Relaxed surfaces of MgZn2Te3 (Imm2)

Miller indices refer to the conventional cell with roughly a = 4.4 Å, b = 13.2 Å, c = 6.2 Å. A slab's termination, or an adsorbate's site, needn't be the most stable one. Unless it was free, the lattice is the bulk crystal's, which may come from another functional.

A (010) slab (2 Mg, 6 Te and 4 Zn atoms), relaxed in r2SCAN+rVV10:
12
Lattice="4.3706 0 0 0 6.2187 0 0 0 25.4484" pbc="T T F"
Te 0 1.59 6.961
Zn 2.185 2.72 7.768
Mg 0 0.101 9.296
Te 2.185 4.636 9.503
Te 0 1.662 11.645
Zn 2.185 3.173 11.723
Zn 0 0.063 13.726
Te 2.185 4.771 13.804
Te 0 1.526 15.946
Mg 2.185 3.211 16.152
Zn 0 5.829 17.681
Te 2.185 4.7 18.487

A (100) slab (5 Mg, 15 Te and 10 Zn atoms), relaxed in r2SCAN+rVV10:
30
Lattice="6.2187 0 0 0 13.167 0 0 0 23.0612" pbc="T T F"
Te 1.42 6.583 6.892
Te 1.64 2.317 7.002
Te 1.64 10.85 7.002
Mg 0.334 0 7.617
Zn 0.324 4.409 7.718
Zn 0.324 8.758 7.718
Mg 2.945 6.583 9.208
Te 4.404 0 9.306
Zn 2.943 2.221 9.278
Zn 2.943 10.946 9.278
Te 4.572 4.321 9.384
Te 4.572 8.846 9.384
Mg 6.056 0 11.531
Te 1.497 2.264 11.531
Zn 6.11 4.382 11.531
Te 1.365 6.583 11.531
Zn 6.11 8.785 11.531
Te 1.497 10.903 11.531
Te 4.572 4.321 13.677
Te 4.572 8.846 13.677
Te 4.404 0 13.755
Zn 2.943 2.221 13.783
Zn 2.943 10.946 13.783
Mg 2.945 6.583 13.853
Zn 0.324 4.409 15.343
Zn 0.324 8.758 15.343
Mg 0.334 0 15.445
Te 1.64 2.317 16.059
Te 1.64 10.85 16.059
Te 1.42 6.583 16.169

A (132) slab (5 Mg, 15 Te and 10 Zn atoms), relaxed in r2SCAN+rVV10 with the first 6 atoms held:
30
Lattice="7.6017 0 0 0.0308 10.7275 0 0 0 23.2678" pbc="T T F"
Te 6.412 6.33 11.548
Te 3.724 2.646 11.641
Mg 6.351 3.573 11.641
Zn 3.812 10.725 11.626
Zn 1.319 7.149 11.655
Te 1.345 9.798 11.719
Te 1.305 9.948 6.95
Te 6.124 6.326 7.071
Te 3.727 2.763 7.17
Mg 0.976 7.354 7.701
Zn 3.45 0.276 7.811
Zn 5.958 3.871 7.818
Mg 0.105 10.694 9.329
Te 0.082 2.738 9.368
Zn 2.606 3.573 9.402
Zn 5.116 7.141 9.354
Te 5.058 9.804 9.47
Te 2.637 6.22 9.552
Te 5.166 9.887 13.744
Te 2.515 6.187 13.795
Te 0.081 2.598 13.889
Zn 2.572 3.531 13.907
Mg 5.145 7.121 13.92
Zn 0.095 10.657 13.931
Mg 3.413 0.278 15.531
Zn 6.031 3.801 15.478
Zn 0.911 7.327 15.464
Te 3.723 2.902 16.182
Te 1.088 9.792 16.197
Te 6.337 6.231 16.264

A (130) slab (10 Mg, 30 Te and 20 Zn atoms), relaxed in r2SCAN+rVV10:
60
Lattice="6.2187 0 0 0 18.5819 0 0 0 29.8467" pbc="T T F"
Te 1.767 1.57 8.599
Te 4.423 4.56 8.577
Te 4.563 10.602 8.61
Zn 0.005 12.396 8.557
Te 1.634 14.222 8.586
Zn 0.018 18.453 8.571
Te 1.759 7.949 8.69
Te 4.463 16.786 8.757
Mg 6.166 6.261 9.636
Mg 6.106 3.007 10.144
Zn 3.081 6.192 10.156
Zn 0.091 9.331 10.196
Mg 3.118 12.44 10.189
Zn 6.212 15.47 10.304
Zn 3.057 18.494 10.256
Te 4.508 1.489 11.826
Te 1.533 4.679 11.811
Te 4.729 7.674 11.767
Te 1.425 10.935 11.808
Te 1.555 16.976 11.828
Te 4.714 13.972 11.901
Mg 3.078 9.343 13.321
Zn 3.081 3.071 13.358
Zn 6.202 6.15 13.374
Zn 6.206 12.432 13.427
Zn 3.098 15.471 13.353
Mg 6.18 18.578 13.421
Te 4.67 4.571 14.848
Te 1.415 7.77 14.875
Te 1.606 13.909 14.89
Te 1.561 1.636 14.999
Te 4.715 10.88 14.957
Te 4.525 17.019 14.972
Mg 3.07 6.211 16.426
Zn 3.097 12.357 16.42
Zn 3.093 0.057 16.472
Zn 6.19 3.136 16.489
Zn 6.208 9.318 16.493
Mg 6.188 15.446 16.525
Te 1.604 10.817 17.946
Te 4.643 1.528 18.035
Te 1.399 4.718 18.021
Te 4.664 7.813 18.019
Te 4.535 13.854 18.039
Te 1.619 17.115 18.08
Zn 3.103 9.319 19.543
Zn 6.167 6.295 19.591
Zn 6.191 0.015 19.69
Mg 2.997 3.2 19.702
Mg 0.009 12.349 19.658
Zn 3.201 15.458 19.651
Mg 3.056 18.528 20.21
Te 1.353 8.003 21.09
Te 4.876 4.637 21.248
Te 1.454 14.187 21.237
Te 4.869 16.84 21.157
Te 1.313 1.647 21.27
Zn 3.128 6.336 21.276
Te 4.743 10.567 21.261
Zn 3.115 12.393 21.29

A (010) slab (3 Mg, 9 Te and 6 Zn atoms), relaxed in r2SCAN+rVV10 with the first 6 atoms held:
18
Lattice="4.3706 0 0 0 6.2187 0 0 0 32.0319" pbc="T T F"
Te 2.185 4.707 13.743
Zn 0 6.205 13.792
Te 0 1.411 16.016
Mg 2.185 3.096 16.016
Zn 0 6.205 18.24
Te 2.185 4.707 18.288
Te 0 1.488 6.969
Zn 2.185 2.636 7.74
Mg 0 0.018 9.318
Te 2.185 4.548 9.477
Te 0 1.572 11.676
Zn 2.185 3.08 11.684
Zn 2.185 3.08 20.348
Te 0 1.572 20.356
Te 2.185 4.548 22.555
Mg 0 0.018 22.713
Zn 2.185 2.636 24.292
Te 0 1.488 25.063
